Relaxed crystal structures

EuZr(PO4)2 (C2/m), relaxed in r2SCAN:
{"group": "C2/m", "cell": {"a": 8.319, "b": 5.35, "c": 7.498, "beta": 92.31}, "sites": [["Eu", "2a", 0, 0, 0], ["Zr", "2c", 0, 0, 0.5], ["P", "4i", 0.364, 0, 0.7309], ["O", "4i", 0.2372, 0, 0.5763], ["O", "4i", 0.2968, 0, 0.9142], ["O", "8j", 0.0301, 0.2636, 0.2938]]}

EuSi(PO4)2 (C2/m), relaxed in r2SCAN:
{"group": "C2/m", "cell": {"a": 7.776, "b": 4.971, "c": 7.27, "beta": 94.31}, "sites": [["Eu", "2a", 0, 0, 0], ["Si", "2c", 0, 0, 0.5], ["P", "4i", 0.3655, 0, 0.7017], ["O", "4i", 0.2199, 0, 0.5504], ["O", "4i", 0.3139, 0, 0.8977], ["O", "8j", 0.0212, 0.2471, 0.324]]}

EuSi(PO4)2 (P-3), relaxed in r2SCAN:
{"group": "P-3", "cell": {"a": 4.677, "c": 7.188}, "sites": [["Eu", "1a", 0, 0, 0], ["Si", "1b", 0, 0, 0.5], ["P", "2d", "1/3", "2/3", 0.285], ["O", "2d", "1/3", "2/3", 0.0748], ["O", "6g", 0.2683, 0.3268, 0.3529]]}

EuSi(PO4)2 (P-3), relaxed in HSE06:
{"group": "P-3", "cell": {"a": 4.687, "c": 7.315}, "sites": [["Eu", "1a", 0, 0, 0], ["Si", "1b", 0, 0, 0.5], ["P", "2d", "1/3", "2/3", 0.2895], ["O", "2d", "1/3", "2/3", 0.083], ["O", "6g", 0.2647, 0.3271, 0.3557]]}

EuP2O3N2 (C2), relaxed in r2SCAN:
{"group": "C2", "cell": {"a": 7.983, "b": 4.732, "c": 5.372, "beta": 86.3}, "sites": [["Eu", "2a", 0, 0, 0], ["P", "4c", 0.3244, 0.0206, 0.4019], ["O", "4c", 0.3321, -0.0541, 0.1263], ["O", "2b", 0, 0.4082, 0.5], ["N", "4c", 0.1813, 0.8563, 0.5656]]}

EuSi(PO4)2 (P-4), relaxed in r2SCAN:
{"group": "P-4", "cell": {"a": 4.483, "c": 8.611}, "sites": [["Eu", "1b", 0, 0, 0.5], ["Si", "1a", 0, 0, 0], ["P", "2g", 0, 0.5, 0.7822], ["O", "4h", 0.267, 0.1505, 0.1018], ["O", "4h", 0.6669, 0.2256, 0.3121]]}

EuSi(PO4)2 (R-3), relaxed in r2SCAN:
{"group": "R-3", "cell": {"a": 4.604, "c": 21.785}, "sites": [["Eu", "3b", 0, 0, 0.5], ["Si", "3a", 0, 0, 0], ["P", "6c", 0, 0, 0.2632], ["O", "6c", 0, 0, 0.1936], ["O", "18f", 0.2879, 0.3287, 0.952]]}

EuSi(PO4)2 (C2/m), relaxed in HSE06:
{"group": "C2/m", "cell": {"a": 7.84, "b": 4.963, "c": 7.325, "beta": 93.79}, "sites": [["Eu", "2a", 0, 0, 0], ["Si", "2c", 0, 0, 0.5], ["P", "4i", 0.3627, 0, 0.7005], ["O", "4i", 0.2169, 0, 0.5542], ["O", "4i", 0.3127, 0, 0.8955], ["O", "8j", 0.0256, 0.247, 0.3263]]}
